Relaxed point defects in Cu3TaTe2Se2 (Cmm2)

Each is one defect in a periodic cell, named by the atoms that it adds and removes. Nearby atoms may have rearranged, and its site needn't be the most stable one. Unless it was free, the lattice is the bulk crystal's, which may come from another functional.

Se in place of one Ta atom (Cu18Se13Ta5Te12, charge -3), loosely relaxed in r2SCAN+rVV10:
48
Lattice="0 8.254 -5.7376 0 -8.254 -5.7376 -12.1211 4.127 0" pbc="T T T"
Cu -0.013 -0.006 -11.268
Se -8.082 2.03 -10.106
Se -4.029 2.158 -10.064
Cu -2.03 -2.046 -8.773
Cu -10.136 2.057 -8.818
Cu -10.164 6.169 -8.758
Ta -8.094 0.048 -8.668
Cu -1.952 2.025 -8.738
Cu -6.073 2.111 -8.732
Ta -4.032 4.142 -8.652
Se -12.118 3.268 -7.991
Te -5.903 0.053 -7.157
Te -1.86 4.116 -7.176
Te -10.245 8.236 -7.17
Te -6.234 -4.094 -7.134
Te -1.886 -4.112 -7.146
Te -10.241 0.014 -7.148
Te -6.216 4.147 -7.122
Te -9.715 4.208 -7.074
Te -2.401 0.07 -7.045
Cu -4.056 -4.117 -5.756
Cu -8.066 0.019 -5.761
Cu -4.015 4.158 -5.765
Cu -8.078 8.28 -5.773
Cu -12.105 4.157 -5.744
Se -0.034 5.989 -4.603
Se -0.006 -6.146 -4.397
Se -4.07 6.153 -4.352
Se -4.039 -2.111 -4.326
Se -8.074 -1.964 -4.331
Se -8.083 2.022 -4.319
Se -0.005 2.019 -4.329
Se -12.112 2.143 -4.289
Se -4.038 2.163 -4.32
Se -8.083 6.285 -4.324
Cu -6.059 -2.048 -2.962
Cu -6.068 6.226 -2.956
Cu -2.027 -2.03 -2.92
Ta -8.076 0.015 -2.918
Ta -0.002 0.023 -2.909
Cu -10.089 2.1 -2.905
Cu -6.059 2.089 -2.948
Cu -2.031 2.068 -2.935
Ta -4.047 4.172 -2.918
Cu -10.097 6.193 -2.935
Te -5.885 0.016 -1.397
Te -2.132 0.025 -1.342
Te -10.003 4.158 -1.332

Se in place of one Ta atom (Cu18Se13Ta5Te12, charge -5), loosely relaxed in r2SCAN+rVV10:
48
Lattice="0 8.254 -5.7376 0 -8.254 -5.7376 -12.1211 4.127 0" pbc="T T T"
Cu -0.033 -0.077 -11.192
Se -4.056 2.137 -10.084
Se -8.15 2.042 -10.036
Cu -10.379 1.516 -9.143
Cu -1.926 1.987 -8.789
Cu -1.902 -1.906 -8.733
Cu -6.091 2.075 -8.711
Ta -4.04 4.117 -8.672
Cu -10.196 6.225 -8.71
Ta -8.1 0.023 -8.609
Se -11.541 3.224 -7.951
Te -1.868 4.075 -7.212
Te -10.258 8.317 -7.174
Te -6.244 -4.102 -7.124
Te -1.864 -4.041 -7.126
Te -10.258 -0.067 -7.109
Te -5.859 0.044 -7.102
Te -2.447 0.086 -7.117
Te -6.201 4.132 -7.123
Te -5.886 8.27 -7.097
Te -9.686 4.54 -6.731
Cu -4.055 -4.124 -5.761
Cu -0.126 -0.036 -5.777
Cu -4.006 4.162 -5.757
Cu -8.045 -0.004 -5.739
Cu -8.11 8.318 -5.735
Se -0.266 5.879 -4.732
Se -12.093 -2.035 -4.431
Se -4.043 -2.113 -4.323
Se -8.091 -1.97 -4.279
Se -0.021 -2.01 -4.307
Se -8.042 2.029 -4.331
Se -0.058 2.027 -4.328
Se -4.003 2.168 -4.298
Se -4.056 6.154 -4.315
Se -8.059 6.284 -4.29
Cu -10.079 2.131 -2.959
Cu -10.131 6.184 -2.958
Cu -6.052 -2.042 -2.935
Cu -2.036 -2.05 -2.923
Ta -8.071 0.038 -2.894
Ta -0.03 0.018 -2.945
Cu -6.023 2.082 -2.936
Cu -2.012 2.098 -2.863
Ta -4.025 4.181 -2.893
Cu -6.051 6.234 -2.907
Te -2.13 0.011 -1.336
Te -10.05 4.146 -1.346

Se in place of one Ta atom (Cu18Se13Ta5Te12, charge -2, atomic moments summing to 0.7 μB), loosely relaxed in r2SCAN+rVV10:
48
Lattice="0 8.254 -5.7376 0 -8.254 -5.7376 -12.1211 4.127 0" pbc="T T T"
Cu -0.001 -0.003 -11.122
Se -8.104 2.007 -10.077
Se -4.022 2.123 -10.068
Cu -1.891 -2.003 -8.759
Cu -1.891 1.99 -8.767
Cu -10.236 2.126 -8.768
Cu -10.229 6.125 -8.762
Ta -8.103 0.032 -8.65
Cu -6.064 2.063 -8.724
Ta -4.025 4.104 -8.649
Se -0.007 0.008 -8.337
Te -10.267 0.039 -7.152
Te -1.858 4.077 -7.156
Te -10.263 8.209 -7.152
Te -6.223 -4.115 -7.12
Te -1.863 -4.09 -7.15
Te -5.919 0.011 -7.13
Te -6.207 4.114 -7.128
Te -5.899 8.241 -7.12
Te -2.389 -0.006 -7.013
Te -9.741 4.126 -7.019
Cu -0.003 0 -5.836
Cu -8.093 8.256 -5.751
Cu -4.032 -4.129 -5.749
Cu -8.102 -0.006 -5.748
Cu -4.021 4.134 -5.747
Se -12.118 -1.855 -4.57
Se -0.006 5.974 -4.574
Se -4.027 -2.138 -4.301
Se -8.092 -2.003 -4.322
Se -8.092 1.989 -4.299
Se -0.008 1.99 -4.347
Se -12.115 2.14 -4.341
Se -4.03 2.144 -4.295
Se -4.031 6.134 -4.327
Se -8.097 6.269 -4.299
Cu -6.066 -2.071 -2.956
Cu -6.06 6.198 -2.957
Cu -1.998 -2.068 -2.917
Ta -8.09 -0.02 -2.905
Ta -0.001 0.004 -2.925
Cu -10.116 2.066 -2.916
Cu -6.059 2.063 -2.93
Cu -2.009 2.059 -2.916
Ta -4.032 4.159 -2.904
Cu -10.122 6.191 -2.917
Te -2.112 -0.007 -1.337
Te -10.014 4.126 -1.337

Se in place of one Ta atom (Cu18Se13Ta5Te12, charge -4, atomic moments summing to 0.7 μB), loosely relaxed in r2SCAN+rVV10:
48
Lattice="0 8.254 -5.7376 0 -8.254 -5.7376 -12.1211 4.127 0" pbc="T T T"
Cu -0.048 -0.049 -11.222
Se -4.063 2.141 -10.075
Se -8.169 2.041 -10.031
Cu -10.393 1.534 -9.105
Cu -1.94 -1.974 -8.788
Cu -1.945 1.986 -8.775
Cu -6.102 2.096 -8.71
Ta -4.042 4.122 -8.663
Cu -10.201 6.228 -8.713
Ta -8.094 0.031 -8.616
Se -11.683 3.243 -7.955
Te -1.871 4.071 -7.197
Te -10.247 8.309 -7.166
Te -6.235 -4.098 -7.125
Te -1.869 -4.062 -7.138
Te -10.252 -0.066 -7.094
Te -2.358 0.029 -7.129
Te -5.859 0.054 -7.115
Te -6.208 4.141 -7.116
Te -5.884 8.276 -7.097
Te -9.701 4.47 -6.806
Cu -4.049 -4.123 -5.757
Cu -0.056 0.023 -5.752
Cu -4.011 4.149 -5.759
Cu -8.041 0.004 -5.737
Cu -8.095 8.322 -5.737
Se -0.228 5.898 -4.733
Se -12.11 -2.028 -4.418
Se -4.039 -2.115 -4.319
Se -8.09 -1.966 -4.284
Se -0.005 -1.985 -4.294
Se -8.049 2.031 -4.325
Se -0.034 2.035 -4.299
Se -4.011 2.158 -4.305
Se -4.061 6.148 -4.336
Se -8.059 6.293 -4.3
Cu -2.028 -2.055 -2.918
Cu -6.053 -2.037 -2.937
Ta -8.07 0.038 -2.896
Ta -0.018 0.024 -2.914
Cu -10.075 2.134 -2.938
Cu -6.03 2.083 -2.939
Cu -2.022 2.083 -2.881
Ta -4.03 4.174 -2.905
Cu -10.097 6.172 -2.934
Cu -6.044 6.239 -2.924
Te -2.14 0.007 -1.342
Te -10.038 4.145 -1.321

Te in place of one Cu atom (Cu17Se12Ta6Te13, charge +3), loosely relaxed in r2SCAN+rVV10:
48
Lattice="0 8.254 -5.7376 0 -8.254 -5.7376 -12.1211 4.127 0" pbc="T T T"
Se -0.639 1.77 -10.188
Se -8.208 1.991 -10.067
Se -4.183 2.14 -10.035
Te -10.153 6.234 -9.423
Ta -0.222 -0.129 -8.667
Cu -10.199 2.005 -8.667
Cu -6.193 2.188 -8.701
Cu -2.061 -2.175 -8.645
Ta -8.099 0.014 -8.629
Ta -4.041 4.126 -8.627
Cu -2.315 1.898 -8.508
Te -5.87 0.105 -7.201
Te -10.077 4.054 -7.175
Te -10.118 8.335 -7.171
Te -1.868 -4.222 -7.103
Te -6.208 -4.036 -7.092
Te -1.836 4.015 -7.11
Te -6.243 4.219 -7.102
Te -2.275 -0.182 -7.021
Te -10.238 -0.005 -7.024
Cu -0.08 8.059 -5.767
Cu -4.036 -4.127 -5.725
Cu -0.056 0.027 -5.73
Cu -7.982 0.189 -5.749
Cu -4.036 4.125 -5.741
Cu -8.023 8.221 -5.722
Se -7.486 -1.781 -4.414
Se -3.905 -2.142 -4.296
Se 0.001 1.994 -4.296
Se -11.991 2.132 -4.331
Se -7.979 2.141 -4.301
Se -4.047 2.13 -4.324
Se -4.031 6.124 -4.332
Se -0.082 6.116 -4.302
Se -8.08 6.26 -4.284
Cu -1.886 -2.197 -2.968
Ta -7.85 0.143 -2.914
Cu -2.051 2.003 -2.948
Cu -9.989 2.134 -2.94
Cu -6.004 2.166 -2.889
Ta -12.097 4.114 -2.901
Ta -4.039 4.131 -2.907
Cu -10.106 6.198 -2.909
Cu -6.025 6.241 -2.945
Cu -5.784 -1.917 -2.767
Te -2.201 -0.119 -1.47
Te -5.798 0.159 -1.273
Te -9.953 4.141 -1.303

Te in place of one Cu atom (Cu17Se12Ta6Te13, charge +1), loosely relaxed in r2SCAN+rVV10:
48
Lattice="0 8.254 -5.7376 0 -8.254 -5.7376 -12.1211 4.127 0" pbc="T T T"
Se -4.123 2.135 -10.097
Se -0.03 -1.903 -10.016
Se -8.054 2.041 -10.03
Cu -10.126 1.956 -8.772
Cu -2.017 -2.045 -8.674
Cu -2.139 2.028 -8.742
Cu -6.066 2.105 -8.65
Ta -4.036 4.129 -8.677
Ta -12.114 4.303 -8.68
Ta -8.029 0.02 -8.644
Te -10.156 6.269 -7.867
Te -1.869 -4.137 -7.166
Te -5.849 0.016 -7.16
Te -2.172 0.014 -7.156
Te -10.23 -0.049 -7.119
Te -1.854 4.071 -7.148
Te -6.208 4.178 -7.134
Te -9.928 3.663 -6.878
Te -10.224 8.834 -6.793
Cu -4.044 -4.131 -5.783
Cu -0.043 -0.055 -5.757
Cu -8.001 -0.032 -5.773
Cu -4.026 4.128 -5.768
Cu -7.991 8.311 -5.729
Se -0.345 -6.274 -4.564
Se -7.771 -2.027 -4.516
Se -3.958 -2.139 -4.367
Se -0.03 1.964 -4.36
Se -0.002 -2.036 -4.32
Se -8.063 1.878 -4.293
Se -4.057 2.122 -4.348
Se -4.024 6.132 -4.345
Se -8.053 6.293 -4.34
Cu -5.944 -2.04 -3.002
Cu -6.073 2.033 -2.951
Cu -2.048 2.047 -2.978
Cu -10.072 2.165 -3.04
Cu -10.107 6.195 -3.02
Cu -6.036 6.196 -2.967
Cu -1.994 -2.121 -2.945
Ta -8.104 -0.182 -2.926
Ta -0.047 -0.017 -2.93
Ta -4.044 4.127 -2.946
Te -2.242 -0.04 -1.45
Te -5.896 -0.023 -1.427
Te -6.22 4.117 -1.43
Te -9.974 4.177 -1.388
Cu -0.09 -0.025 -0.061

Te in place of one Cu atom (Cu17Se12Ta6Te13, charge +2, atomic moments summing to 0.7 μB), loosely relaxed in r2SCAN+rVV10:
48
Lattice="0 8.254 -5.7376 0 -8.254 -5.7376 -12.1211 4.127 0" pbc="T T T"
Se -0.889 1.756 -10.36
Se -8.18 1.964 -10.089
Se -0.011 -2.04 -9.996
Se -4.194 2.15 -10.017
Cu -2.017 -2.076 -8.674
Cu -6.196 2.175 -8.686
Ta -8.067 -0.004 -8.637
Ta -0.02 0.004 -8.635
Cu -10.137 2.013 -8.65
Ta -4.043 4.141 -8.616
Cu -2.314 1.927 -8.476
Te -5.852 0.09 -7.187
Te -10.168 8.238 -7.199
Te -1.832 -4.143 -7.123
Te -6.18 -4.042 -7.085
Te -10.207 -0.017 -7.058
Te -1.839 4.045 -7.095
Te -6.233 4.207 -7.094
Te -2.156 -0.133 -7.023
Te -9.961 3.947 -7.033
Te -5.807 8.37 -7.025
Cu -0.048 8.086 -5.779
Cu -4 -4.123 -5.722
Cu -7.969 0.131 -5.744
Cu -12.096 4.112 -5.712
Cu -4.033 4.123 -5.733
Cu -8.037 8.175 -5.729
Se -3.927 -2.137 -4.301
Se -7.682 -1.843 -4.347
Se -12.018 2.111 -4.299
Se -7.984 2.102 -4.294
Se -4.022 2.144 -4.295
Se -12.085 6.112 -4.298
Se -4.012 6.137 -4.333
Se -8.054 6.23 -4.283
Te -10.633 -1.896 -3.837
Cu -1.914 -2.183 -2.961
Ta -7.889 0.099 -2.908
Cu -1.998 2.049 -2.939
Cu -10.005 2.089 -2.925
Cu -6.001 2.153 -2.879
Ta -12.084 4.111 -2.901
Ta -4.013 4.155 -2.9
Cu -10.077 6.182 -2.909
Cu -6.011 6.235 -2.941
Cu -5.854 -1.952 -2.818
Te -2.202 -0.09 -1.474
Te -9.934 4.126 -1.321

Te in place of one Ta atom (Cu18Se12Ta5Te13, charge -3), loosely relaxed in r2SCAN+rVV10:
48
Lattice="0 8.254 -5.7376 0 -8.254 -5.7376 -12.1211 4.127 0" pbc="T T T"
Cu -0.015 0.016 -11.26
Se -8.077 2.019 -10.1
Se -4.036 2.154 -10.073
Cu -2.011 -2.186 -8.827
Cu -10.124 1.91 -8.821
Cu -1.95 2.048 -8.767
Cu -10.186 6.199 -8.766
Ta -8.085 0.03 -8.653
Cu -6.07 2.105 -8.729
Ta -4.03 4.14 -8.655
Te -12.095 3.423 -8.176
Te -1.857 4.115 -7.183
Te -10.241 8.245 -7.167
Te -6.243 -4.095 -7.119
Te -1.888 -4.119 -7.13
Te -10.243 -0.007 -7.119
Te -5.9 0.052 -7.145
Te -6.21 4.139 -7.116
Te -5.884 8.261 -7.122
Te -2.449 0.109 -6.997
Te -9.662 4.284 -6.971
Cu -4.062 -4.111 -5.752
Cu -4.012 4.146 -5.76
Cu -8.077 8.272 -5.763
Cu -8.06 0.02 -5.75
Cu -0.005 0.053 -5.704
Se -0.045 5.913 -4.736
Se -0.009 -6.057 -4.466
Se -4.076 6.14 -4.35
Se -4.045 -2.106 -4.324
Se -8.079 -1.967 -4.322
Se -8.079 2.022 -4.312
Se -0.006 2.039 -4.3
Se -12.11 2.161 -4.299
Se -4.049 2.156 -4.309
Se -8.076 6.275 -4.314
Cu -6.06 -2.048 -2.959
Cu -2.027 -2.028 -2.926
Ta -8.073 0.017 -2.91
Ta -0.002 0.029 -2.896
Cu -10.087 2.109 -2.904
Cu -6.067 2.085 -2.931
Cu -2.04 2.071 -2.925
Ta -4.056 4.159 -2.903
Cu -10.088 6.189 -2.919
Cu -6.063 6.218 -2.944
Te -2.132 0.025 -1.344
Te -10.003 4.157 -1.324

Te in place of one Ta atom (Cu18Se12Ta5Te13, charge -5), loosely relaxed in r2SCAN+rVV10:
48
Lattice="0 8.254 -5.7376 0 -8.254 -5.7376 -12.1211 4.127 0" pbc="T T T"
Cu -0.072 0.016 -11.184
Se -8.098 1.965 -10.14
Se -4.073 2.133 -10.099
Cu -10.303 1.733 -9.114
Cu -10.3 6.438 -9.116
Cu -1.978 -1.961 -8.792
Cu -1.982 1.995 -8.785
Cu -6.085 2.069 -8.74
Ta -4.067 4.11 -8.681
Ta -8.073 0.078 -8.578
Cu -5.988 -1.985 -8.531
Te -10.751 4.071 -8.203
Te -1.906 -4.061 -7.192
Te -2.382 0.016 -7.174
Te -10.301 0.057 -7.151
Te -6.283 4.119 -7.168
Te -1.934 4.07 -7.163
Te -6.26 -4.132 -7.097
Te -5.857 0.105 -7.053
Te -10.272 8.111 -7.129
Te -5.852 8.177 -7.084
Cu -0.151 -0.017 -5.961
Cu -4.059 -4.126 -5.775
Cu -4.114 4.154 -5.77
Cu -8.095 0.059 -5.747
Te -9.655 4.277 -5.75
Cu -8.053 8.177 -5.732
Se -0.214 -5.977 -4.662
Se -0.211 6.003 -4.673
Se -8.081 -1.975 -4.394
Se -0.075 -2.151 -4.348
Se -4.052 -2.13 -4.344
Se -4.06 2.155 -4.319
Se -0.106 2.164 -4.331
Se -4.096 6.143 -4.324
Se -8.035 1.922 -4.186
Se -7.959 6.313 -4.155
Ta -12.107 4.136 -3.175
Cu -6.068 -2.079 -2.98
Cu -2.018 -2.105 -2.958
Ta -8.071 -0.091 -2.852
Cu -10.181 1.977 -2.896
Cu -6.007 2.009 -2.856
Cu -2.037 2.085 -2.937
Ta -4.081 4.165 -2.915
Cu -10.147 6.218 -2.922
Te -2.074 -0.015 -1.457
Te -10.121 4.109 -1.387

Te in place of one Ta atom (Cu18Se12Ta5Te13, charge -2, atomic moments summing to 0.7 μB), loosely relaxed in r2SCAN+rVV10:
48
Lattice="0 8.254 -5.7376 0 -8.254 -5.7376 -12.1211 4.127 0" pbc="T T T"
Cu -0.002 0.002 -11.336
Se -8.101 2.012 -10.074
Se -4.025 2.123 -10.068
Cu -1.945 -2.011 -8.721
Cu -1.928 2 -8.734
Cu -10.19 2.105 -8.73
Cu -6.063 2.064 -8.722
Cu -10.191 6.131 -8.723
Ta -8.114 0.03 -8.643
Ta -4.013 4.107 -8.644
Te 0 -0.047 -8.514
Te -6.221 -4.111 -7.112
Te -1.85 -4.092 -7.138
Te -10.286 0.027 -7.136
Te -5.935 0.015 -7.125
Te -6.19 4.112 -7.123
Te -1.84 4.086 -7.144
Te -10.272 8.214 -7.14
Te -5.903 8.237 -7.113
Te -2.431 0.017 -6.943
Te -9.692 4.125 -6.948
Cu -0.002 0.001 -5.809
Cu -4.026 -4.131 -5.746
Cu -8.111 -0.005 -5.741
Cu -4.011 4.135 -5.743
Cu -8.098 8.264 -5.747
Se -12.119 -1.844 -4.595
Se -0.01 5.963 -4.618
Se -4.033 -2.139 -4.303
Se -8.091 -2.005 -4.318
Se -8.086 1.985 -4.295
Se -0.012 1.988 -4.331
Se -12.11 2.144 -4.325
Se -4.036 2.148 -4.293
Se -4.037 6.139 -4.328
Se -8.092 6.273 -4.3
Cu -6.065 -2.071 -2.953
Cu -6.061 6.199 -2.953
Cu -1.998 -2.073 -2.921
Ta -8.093 -0.019 -2.896
Ta -0.001 0.005 -2.908
Cu -10.109 2.06 -2.913
Cu -6.059 2.065 -2.917
Cu -2.016 2.067 -2.916
Ta -4.03 4.159 -2.897
Cu -10.123 6.198 -2.92
Te -2.151 -0.006 -1.365
Te -9.973 4.13 -1.362

Te in place of one Ta atom (Cu18Se12Ta5Te13, charge -4, atomic moments summing to 0.7 μB), loosely relaxed in r2SCAN+rVV10:
48
Lattice="0 8.254 -5.7376 0 -8.254 -5.7376 -12.1211 4.127 0" pbc="T T T"
Cu -0.102 -0.006 -11.195
Se -8.125 1.982 -10.111
Se -4.078 2.127 -10.113
Cu -10.338 6.456 -9.152
Cu -10.343 1.711 -9.123
Cu -1.962 -1.997 -8.839
Cu -1.966 2.004 -8.835
Cu -6.083 2.076 -8.745
Ta -4.047 4.107 -8.698
Cu -6.009 -1.992 -8.562
Ta -8.078 0.086 -8.568
Te -10.916 4.065 -8.259
Te -1.907 -4.056 -7.201
Te -2.219 0.002 -7.207
Te -6.235 4.12 -7.169
Te -1.909 4.057 -7.189
Te -6.259 -4.125 -7.101
Te -10.281 0.088 -7.11
Te -5.852 0.101 -7.074
Te -10.294 8.115 -7.142
Te -5.892 8.184 -7.063
Te -9.538 4.278 -5.981
Cu -0.024 0.015 -5.87
Cu -4.058 -4.121 -5.786
Cu -4.073 4.13 -5.776
Cu -8.063 0.05 -5.721
Cu -8.102 8.189 -5.709
Se -0.221 -5.966 -4.729
Se -0.217 5.955 -4.725
Se -4.052 -2.123 -4.352
Se -8.089 -1.991 -4.37
Se -0.051 -2.054 -4.31
Se -4.061 2.138 -4.317
Se -0.081 2.075 -4.291
Se -4.1 6.133 -4.342
Se -8.043 1.933 -4.18
Se -8.025 6.314 -4.139
Cu -6.061 -2.071 -2.971
Ta -0.026 0.007 -2.997
Cu -2.043 -2.083 -2.942
Cu -10.155 2 -2.874
Cu -6.016 2.01 -2.85
Cu -2.062 2.075 -2.92
Ta -4.082 4.16 -2.926
Cu -10.16 6.231 -2.856
Ta -8.088 -0.089 -2.848
Te -2.148 -0.014 -1.402
Te -10.092 4.113 -1.344

Cu in place of one Se atom (Cu19Se11Ta6Te12, charge +1), loosely relaxed in r2SCAN+rVV10:
48
Lattice="0 8.254 -5.7376 0 -8.254 -5.7376 -12.1211 4.127 0" pbc="T T T"
Se -8.104 1.993 -10.074
Se -4.048 2.143 -10.06
Se 0.001 -1.99 -10.026
Cu -2.012 -2.066 -8.669
Ta -0.006 0.043 -8.677
Cu -10.104 2.069 -8.678
Cu -6.079 2.078 -8.688
Cu -2.033 2.062 -8.728
Ta -4.049 4.152 -8.659
Cu -10.117 6.199 -8.749
Ta -8.089 0.01 -8.643
Te -9.957 4.147 -7.16
Te -1.831 4.108 -7.18
Te -10.296 8.241 -7.183
Te -6.215 -4.109 -7.126
Te -1.844 -4.123 -7.087
Te -10.26 0.023 -7.09
Te -5.894 0.007 -7.147
Te -2.17 0.006 -7.149
Te -6.205 4.132 -7.122
Te -5.923 8.263 -7.121
Cu -0.001 0.077 -5.775
Cu -4.005 4.115 -5.752
Cu -8.116 8.24 -5.76
Cu -0.004 8.2 -5.768
Cu -4.046 -4.11 -5.743
Cu -8.056 0.042 -5.748
Cu -0.03 -6.187 -4.485
Se -0.001 -1.928 -4.356
Se -4.057 -2.102 -4.319
Se -8.092 -1.967 -4.336
Se -8.075 2.044 -4.319
Se -0.011 2.048 -4.321
Se -4.03 2.136 -4.304
Se -4.02 6.118 -4.329
Se -8.098 6.264 -4.309
Cu -2.018 -2.052 -2.969
Cu -10.106 2.092 -2.959
Cu -6.055 6.196 -2.964
Cu -6.084 -2.05 -2.938
Ta -8.081 0.038 -2.927
Ta -0.003 0.044 -2.923
Cu -6.053 2.078 -2.933
Cu -2.019 2.08 -2.93
Ta -4.025 4.136 -2.896
Cu -10.119 6.227 -2.935
Te -2.172 0.008 -1.372
Te -9.957 4.161 -1.369

Cu in place of one Se atom (Cu19Se11Ta6Te12, charge -1, atomic moments summing to 1.3 μB), loosely relaxed in r2SCAN+rVV10:
48
Lattice="0 8.254 -5.7376 0 -8.254 -5.7376 -12.1211 4.127 0" pbc="T T T"
Se -8.132 2.007 -10.056
Se -4.045 2.145 -10.056
Se -12.119 2.123 -10.048
Cu -1.977 2.057 -8.767
Cu -10.152 6.194 -8.759
Ta -0.005 0.137 -8.748
Cu -6.091 2.092 -8.708
Cu -1.976 -2.058 -8.646
Ta -8.106 0.019 -8.64
Cu -10.146 2.08 -8.643
Ta -4.045 4.138 -8.648
Te -5.907 0.023 -7.155
Te -1.85 4.099 -7.174
Te -10.278 8.239 -7.177
Te -6.221 -4.102 -7.14
Te -1.853 -4.136 -7.096
Te -10.27 -0.005 -7.097
Te -2.197 0.014 -7.129
Te -6.219 4.14 -7.122
Te -9.939 4.154 -7.124
Te -5.911 8.266 -7.115
Cu -0.011 0.006 -5.786
Cu -4.022 4.136 -5.751
Cu -8.113 8.268 -5.755
Cu 0.001 -8.199 -5.722
Cu -4.054 -4.121 -5.745
Cu -8.064 0.011 -5.749
Cu -0.002 -6.106 -4.468
Se -4.045 -2.116 -4.323
Se -8.088 -1.976 -4.322
Se -8.076 2.018 -4.327
Se -0.007 2.014 -4.33
Se -12.12 2.134 -4.343
Se -4.03 2.148 -4.31
Se -4.006 6.128 -4.313
Se -8.092 6.278 -4.315
Cu -2.017 -2.06 -2.95
Cu -10.101 2.075 -2.954
Cu -6.051 6.207 -2.971
Cu -6.068 -2.049 -2.946
Ta -8.079 0.017 -2.914
Ta -0.001 0.003 -2.937
Cu -6.055 2.077 -2.943
Cu -2.012 2.068 -2.938
Ta -4.021 4.142 -2.897
Cu -10.117 6.202 -2.943
Te -2.148 0.008 -1.377
Te -9.973 4.144 -1.38

Cu in place of one Se atom (Cu19Se11Ta6Te12, charge -3), relaxed in r2SCAN+rVV10:
48
Lattice="0 8.254 -5.7376 0 -8.254 -5.7376 -12.1211 4.127 0" pbc="T T T"
Se -8.159 2.023 -10.036
Se -12.117 2.126 -10.026
Se -4.059 2.153 -10.048
Ta -0.01 0.222 -8.8
Cu -1.967 2.047 -8.814
Cu -10.192 6.204 -8.814
Cu -6.105 2.114 -8.703
Cu -1.954 -2.081 -8.605
Ta -8.113 0.029 -8.63
Cu -10.171 2.07 -8.593
Ta -4.066 4.138 -8.622
Te -5.899 0.033 -7.152
Te -1.864 4.075 -7.182
Te -10.263 8.224 -7.194
Te -1.853 -4.174 -7.078
Te -6.235 -4.102 -7.13
Te -10.28 -0.047 -7.086
Te -2.208 0.002 -7.12
Te -9.93 4.17 -7.12
Te -6.255 4.154 -7.095
Te -5.878 8.276 -7.094
Cu -0.01 -0.047 -5.814
Cu -8.094 8.293 -5.751
Cu -4.062 -4.122 -5.734
Cu -12.103 -3.977 -5.71
Cu -8.061 0.002 -5.747
Cu -4.04 4.144 -5.745
Cu -0.025 -6.022 -4.474
Se -0.002 2.017 -4.353
Se -12.11 2.052 -4.352
Se -4.037 -2.121 -4.316
Se -8.082 -1.969 -4.312
Se -8.071 2.012 -4.334
Se -4.027 2.141 -4.311
Se -3.989 6.122 -4.288
Se -8.083 6.288 -4.318
Cu -10.1 2.061 -2.964
Cu -2.001 2.058 -2.96
Ta -12.116 4.102 -2.999
Cu -10.118 6.188 -2.971
Cu -6.051 6.204 -2.964
Cu -2.001 -2.076 -2.947
Cu -6.064 -2.039 -2.932
Ta -8.055 0.018 -2.897
Cu -6.053 2.079 -2.942
Ta -4.023 4.132 -2.882
Te -2.106 0.007 -1.389
Te -9.99 4.136 -1.406

Cu in place of one Te atom (Cu19Se12Ta6Te11, charge -1), loosely relaxed in r2SCAN+rVV10:
48
Lattice="0 8.254 -5.7376 0 -8.254 -5.7376 -12.1211 4.127 0" pbc="T T T"
Se -4.074 2.14 -10.05
Se -12.056 2.248 -10.014
Se -8.212 2.049 -9.935
Cu -1.962 -2.013 -8.665
Cu -2.033 2.035 -8.717
Cu -6.115 2.094 -8.689
Cu -10.042 6.096 -8.729
Ta -8.108 0.004 -8.616
Ta -4.087 4.135 -8.641
Ta -11.966 4.275 -8.608
Cu -10.208 2.093 -8.364
Te -1.824 -4.144 -7.186
Cu -9.884 4.24 -7.245
Te -6.184 -4.098 -7.149
Te -10.253 -0.105 -7.076
Te -5.889 0.032 -7.139
Te -2.111 0.025 -7.092
Te -1.91 4.112 -7.125
Te -6.313 4.164 -7.133
Te -10.237 8.115 -7.145
Cu -11.874 3.785 -5.924
Cu -4.002 -4.135 -5.763
Cu -4.105 4.163 -5.765
Cu -0.032 -8.158 -5.737
Cu -8.05 -0.008 -5.734
Cu -8.1 8.323 -5.712
Se -12.004 5.954 -4.462
Se -0.07 -6.132 -4.404
Se -4.024 2.157 -4.351
Se -4.029 -2.134 -4.328
Se -8.038 -1.987 -4.291
Se -12.086 2.007 -4.296
Se -8.084 2.024 -4.333
Se -4.003 6.157 -4.33
Se -8.048 6.281 -4.332
Cu -1.943 2.05 -3.057
Cu -6.039 2.097 -2.97
Ta -12.086 4.053 -2.958
Cu -10.065 6.12 -2.963
Cu -6.026 6.225 -2.966
Cu -2.011 -2.093 -2.946
Cu -6.025 -2.009 -2.92
Ta -8.058 0.032 -2.913
Cu -10.093 1.99 -2.901
Ta -4.005 4.153 -2.938
Te -2.154 0.011 -1.449
Te -5.9 0.064 -1.354
Te -9.952 4.074 -1.376

Cu in place of one Te atom (Cu19Se12Ta6Te11, charge -3), loosely relaxed in r2SCAN+rVV10:
48
Lattice="0 8.254 -5.7376 0 -8.254 -5.7376 -12.1211 4.127 0" pbc="T T T"
Cu -0.054 0.007 -11.435
Se -8.095 2.008 -10.057
Se -12.096 2.12 -10.075
Se -4.011 2.14 -10.051
Se -12.119 6.143 -10.069
Cu -1.978 -2.006 -8.718
Ta -8.079 -0.009 -8.679
Cu -6.057 2.049 -8.726
Cu -1.99 2.022 -8.683
Cu -10.037 2.198 -8.61
Ta -4.081 4.135 -8.635
Cu -10.049 6.059 -8.598
Ta -11.897 4.136 -8.522
Te -1.851 -4.105 -7.162
Te -5.877 -0.007 -7.155
Cu -9.877 4.118 -7.155
Te -6.348 4.114 -7.171
Te -2.147 -0.007 -7.093
Te -10.222 0.079 -7.141
Te -1.901 4.116 -7.131
Te -10.241 8.151 -7.129
Cu -4.022 -4.128 -5.756
Cu -8.051 -0.014 -5.756
Cu -11.89 4.11 -5.832
Cu -4.134 4.151 -5.786
Cu -8.064 8.262 -5.756
Se -4.03 2.149 -4.356
Se -4.037 -2.129 -4.328
Se -8.102 -2.008 -4.306
Se -8.099 2.029 -4.349
Se -12.05 2.154 -4.322
Se -12.064 6.089 -4.334
Se -4.028 6.136 -4.338
Se -8.098 6.22 -4.34
Cu -6.076 -2.061 -2.979
Cu -1.988 -2.078 -2.955
Cu -6.055 2.067 -2.988
Cu -1.996 2.068 -2.973
Cu -6.062 6.182 -2.981
Ta -8.096 0.021 -2.934
Cu -10.084 2.055 -2.868
Ta -12.107 4.127 -2.899
Ta -4.026 4.14 -2.936
Cu -10.085 6.194 -2.89
Te -5.895 0.005 -1.414
Te -2.195 0.002 -1.415
Te -6.203 4.121 -1.408
Te -9.953 4.129 -1.337
